Relaxed surfaces of NiSb2 (Pnnm)

Miller indices refer to the conventional cell with roughly a = 5.2 Å, b = 6.3 Å, c = 3.8 Å. A slab's termination, or an adsorbate's site, needn't be the most stable one. Unless it was free, the lattice is the bulk crystal's, which may come from another functional.

A (101) slab (10 Ni and 20 Sb atoms), relaxed in r2SCAN:
30
Lattice="6.3104 0 0 0 6.4659 0 0 0 28.0836" pbc="T T F"
Sb 5.395 0.501 7.307
Sb 4.071 3.734 7.307
Ni 6.257 2.712 8.05
Ni 3.209 5.945 8.05
Sb 2.279 1.802 8.419
Sb 0.877 5.035 8.419
Sb 5.386 2.47 10.314
Sb 4.08 5.703 10.314
Ni 3.131 1.529 10.938
Ni 0.025 4.762 10.938
Sb 0.882 0.617 11.618
Sb 2.273 3.85 11.618
Sb 4.033 1.465 13.352
Sb 5.433 4.698 13.352
Ni 0 0.559 14.042
Ni 3.155 3.792 14.042
Sb 0.878 2.885 14.732
Sb 2.277 6.118 14.732
Sb 5.428 0.501 16.465
Sb 4.037 3.734 16.465
Ni 6.286 2.822 17.145
Ni 3.18 6.055 17.145
Sb 2.23 1.881 17.77
Sb 0.925 5.114 17.77
Sb 5.434 2.549 19.665
Sb 4.032 5.782 19.665
Ni 3.102 1.639 20.034
Ni 0.053 4.872 20.034
Sb 0.916 0.617 20.777
Sb 2.239 3.85 20.777

A (110) slab (16 Ni and 32 Sb atoms), relaxed in r2SCAN:
48
Lattice="7.7822 0 0 0 8.1541 0 0 0 30.2658" pbc="T T F"
Sb 5.775 1.951 7.573
Sb 2.277 1.434 7.755
Sb 7.604 4.293 8.623
Sb 4.178 4.26 8.717
Ni 0.082 1.715 9.024
Ni 1.995 3.411 9.3
Sb 3.757 7.384 9.434
Sb 0.006 7.378 9.569
Sb 5.76 1.679 10.48
Sb 1.938 1.569 10.859
Ni 7.764 3.367 11.089
Ni 3.907 3.336 11.153
Ni 5.763 7.412 11.172
Ni 1.947 7.323 11.281
Sb 1.958 4.897 11.556
Sb 5.828 4.932 11.569
Sb 7.717 7.599 12.833
Sb 3.898 7.587 12.889
Sb 7.764 2.28 13.441
Sb 3.886 2.273 13.488
Sb 1.926 4.935 14.543
Sb 5.815 4.956 14.532
Ni 1.931 2.445 15.13
Ni 5.822 2.483 15.135
Ni 7.763 6.548 15.11
Ni 3.872 6.534 15.156
Sb 1.924 8.126 15.733
Sb 5.817 8.147 15.723
Sb 3.873 2.648 16.824
Sb 7.777 2.655 16.778
Sb 0.007 5.495 17.377
Sb 3.826 5.483 17.432
Sb 5.849 0.03 18.71
Sb 1.937 8.149 18.697
Ni 5.838 5.759 18.985
Ni 0.016 1.592 19.113
Ni 1.872 5.67 19.093
Ni 3.873 1.56 19.177
Sb 5.829 3.359 19.407
Sb 1.869 3.248 19.786
Sb 3.897 5.704 20.697
Sb 7.648 5.698 20.831
Ni 5.886 1.517 20.965
Ni 3.973 3.213 21.241
Sb 0.286 0.668 21.549
Sb 3.713 0.635 21.643
Sb 6.168 3.494 22.511
Sb 1.884 2.977 22.693

A (211) slab (12 Ni and 24 Sb atoms), relaxed in r2SCAN:
36
Lattice="7.4136 0 0 3.3291 8.3992 0 0 0 25.2698" pbc="T T F"
Sb 5.7 0.149 7.186
Sb 2.924 1.012 7.249
Sb 5.156 5.136 7.697
Ni 7.026 6.915 7.74
Ni 5.123 2.568 7.812
Sb 8.769 5.132 7.906
Sb 7.288 2.913 9.078
Ni 1.691 1.07 9.64
Sb 3.481 2.808 9.635
Ni 3.313 5.301 9.566
Sb 10.443 7.856 9.61
Sb 6.71 7.614 10.069
Sb 5.249 5.46 11.219
Sb 8.963 5.308 11.416
Ni 7.042 3.654 11.583
Ni 8.718 7.851 11.577
Sb 5.146 1.984 11.813
Sb 1.385 1.837 12.045
Sb 3.231 8.049 13.225
Sb 6.884 7.902 13.457
Ni 3.312 2.035 13.693
Ni 4.987 6.231 13.687
Sb 3.067 4.577 13.854
Sb 6.781 4.426 14.05
Sb 5.32 2.271 15.201
Ni 7.009 0.416 15.63
Sb 8.549 7.078 15.635
Sb 1.587 2.029 15.66
Ni 8.716 4.584 15.704
Sb 4.742 6.972 16.192
Sb 3.261 4.753 17.363
Ni 5.003 2.97 17.53
Ni 6.906 7.318 17.457
Sb 6.874 4.749 17.573
Sb 5.776 0.474 18.02
Sb 3 1.338 18.083

A (201) slab (20 Ni and 40 Sb atoms), relaxed in r2SCAN:
60
Lattice="9.3397 0 0 0 12.6208 0 0 0 25.0372" pbc="T T F"
Sb 6.996 8.503 7.036
Sb 7.743 2.143 7.597
Ni 9.302 9.116 7.587
Sb 9.041 6.476 7.83
Sb 8.926 11.496 8.171
Ni 6.678 0.034 8.424
Sb 4.349 0.939 8.369
Ni 6.534 6.422 8.407
Sb 4.211 7.281 8.449
Sb 5.981 4.028 9.027
Sb 5.985 10.318 9.103
Sb 1.009 2.216 9.284
Ni 3.548 3.097 9.351
Ni 3.592 9.457 9.504
Sb 1.261 8.615 9.57
Sb 2.829 5.422 10.131
Sb 2.908 11.781 10.145
Ni 0.431 6.379 10.407
Ni 0.458 12.59 10.397
Sb 7.418 0.94 10.573
Sb 7.37 7.203 10.591
Sb 9.127 4.026 11.198
Sb 9.124 10.329 11.328
Ni 6.683 3.183 11.412
Ni 6.713 9.474 11.49
Sb 4.316 2.235 11.551
Sb 4.338 8.555 11.669
Sb 6.016 5.411 12.371
Sb 6.027 11.739 12.388
Ni 3.629 0 12.519
Ni 3.629 6.31 12.519
Sb 1.231 0.882 12.649
Sb 1.243 7.21 12.666
Sb 2.92 4.066 13.368
Ni 0.545 3.147 13.548
Sb 2.942 10.386 13.486
Ni 0.575 9.438 13.625
Sb 7.474 2.292 13.709
Sb 7.47 8.595 13.839
Sb 9.228 5.417 14.446
Sb 9.18 11.681 14.464
Ni 6.801 0.03 14.64
Ni 6.827 6.241 14.63
Sb 4.351 0.84 14.892
Sb 4.429 7.199 14.906
Ni 3.666 3.164 15.533
Sb 5.997 4.006 15.468
Ni 3.71 9.523 15.686
Sb 6.25 10.405 15.753
Sb 1.273 2.303 15.935
Sb 1.277 8.593 16.01
Sb 3.047 5.34 16.589
Ni 0.724 6.198 16.63
Ni 0.58 12.587 16.614
Sb 2.909 11.681 16.668
Sb 7.672 1.125 16.866
Sb 7.557 6.145 17.207
Sb 8.855 10.478 17.44
Ni 7.296 3.505 17.45
Sb 0.262 4.117 18.002
